Relaxed crystal structures

HoAu (Pm-3m), relaxed in r2SCAN:
{"group": "Pm-3m", "cell": {"a": 3.555}, "sites": [["Ho", "1a", 0, 0, 0], ["Au", "1b", 0.5, 0.5, 0.5]]}

Ho2Au (I4/mmm), relaxed in r2SCAN:
{"group": "I4/mmm", "cell": {"a": 3.56, "c": 12.177}, "sites": [["Au", "2a", 0, 0, 0], ["Ho", "4e", 0, 0, 0.3564]]}

Ho3Au2 (P4/mbm), relaxed in r2SCAN:
{"group": "P4/mbm", "cell": {"a": 8.066, "c": 3.762}, "sites": [["Ho", "2a", 0, 0, 0], ["Ho", "4h", 0.1617, 0.6617, 0.5], ["Au", "4g", 0.3657, 0.8657, 0]]}

Ho6PtAu (Amm2), relaxed in r2SCAN:
{"group": "Amm2", "cell": {"a": 9.508, "b": 3.711, "c": 12.37}, "sites": [["Au", "2a", 0, 0, 0.737], ["Pt", "2b", 0.5, 0, 0.245], ["Ho", "2a", 0, 0, 0.4252], ["Ho", "2b", 0.5, 0, 0.5659], ["Ho", "4c", 0.1919, 0, 0.1276], ["Ho", "4c", 0.3168, 0, 0.8513]]}

Ho6IrAu2 (P-62m), relaxed in r2SCAN:
{"group": "P-62m", "cell": {"a": 7.43, "c": 4.704}, "sites": [["Ho", "3f", 0.3997, 0, 0], ["Ir", "1a", 0, 0, 0], ["Au", "2d", "1/3", "2/3", 0.5], ["Ho", "3g", 0.7463, 0, 0.5]]}

Ho6Ir2Au (P-6), relaxed in r2SCAN:
{"group": "P-6", "cell": {"a": 7.408, "c": 4.583}, "sites": [["Ho", "3j", 0.3971, 0.9801, 0], ["Ho", "3k", 0.743, 0.9986, 0.5], ["Ir", "1a", 0, 0, 0], ["Ir", "1d", "1/3", "2/3", 0.5], ["Au", "1f", "2/3", "1/3", 0.5]]}

Ho6Rh2Au (P-6), relaxed in r2SCAN:
{"group": "P-6", "cell": {"a": 7.343, "c": 4.68}, "sites": [["Ho", "3j", 0.4019, 0.9918, 0], ["Ho", "3k", 0.7354, 0.9909, 0.5], ["Rh", "1a", 0, 0, 0], ["Rh", "1d", "1/3", "2/3", 0.5], ["Au", "1f", "2/3", "1/3", 0.5]]}

Ho6RhAu2 (P-62m), relaxed in r2SCAN:
{"group": "P-62m", "cell": {"a": 7.432, "c": 4.714}, "sites": [["Ho", "3f", 0.4014, 0, 0], ["Rh", "1a", 0, 0, 0], ["Au", "2d", "1/3", "2/3", 0.5], ["Ho", "3g", 0.7443, 0, 0.5]]}

Ho6OsAu2 (P-62m), relaxed in r2SCAN:
{"group": "P-62m", "cell": {"a": 7.45, "c": 4.666}, "sites": [["Ho", "3f", 0.3994, 0, 0], ["Os", "1a", 0, 0, 0], ["Au", "2d", "1/3", "2/3", 0.5], ["Ho", "3g", 0.7486, 0, 0.5]]}

Ho6Ir2Cd (P-6), relaxed in r2SCAN:
{"group": "P-6", "cell": {"a": 8.297, "c": 3.854}, "sites": [["Ho", "3j", 0.3844, 0.945, 0], ["Ho", "3k", 0.766, 1.0195, 0.5], ["Ir", "1a", 0, 0, 0], ["Ir", "1d", "1/3", "2/3", 0.5], ["Cd", "1f", "2/3", "1/3", 0.5]]}

Ho6RuAu2 (P-62m), relaxed in r2SCAN:
{"group": "P-62m", "cell": {"a": 7.455, "c": 4.656}, "sites": [["Ho", "3f", 0.4013, 0, 0], ["Ru", "1a", 0, 0, 0], ["Au", "2d", "1/3", "2/3", 0.5], ["Ho", "3g", 0.747, 0, 0.5]]}
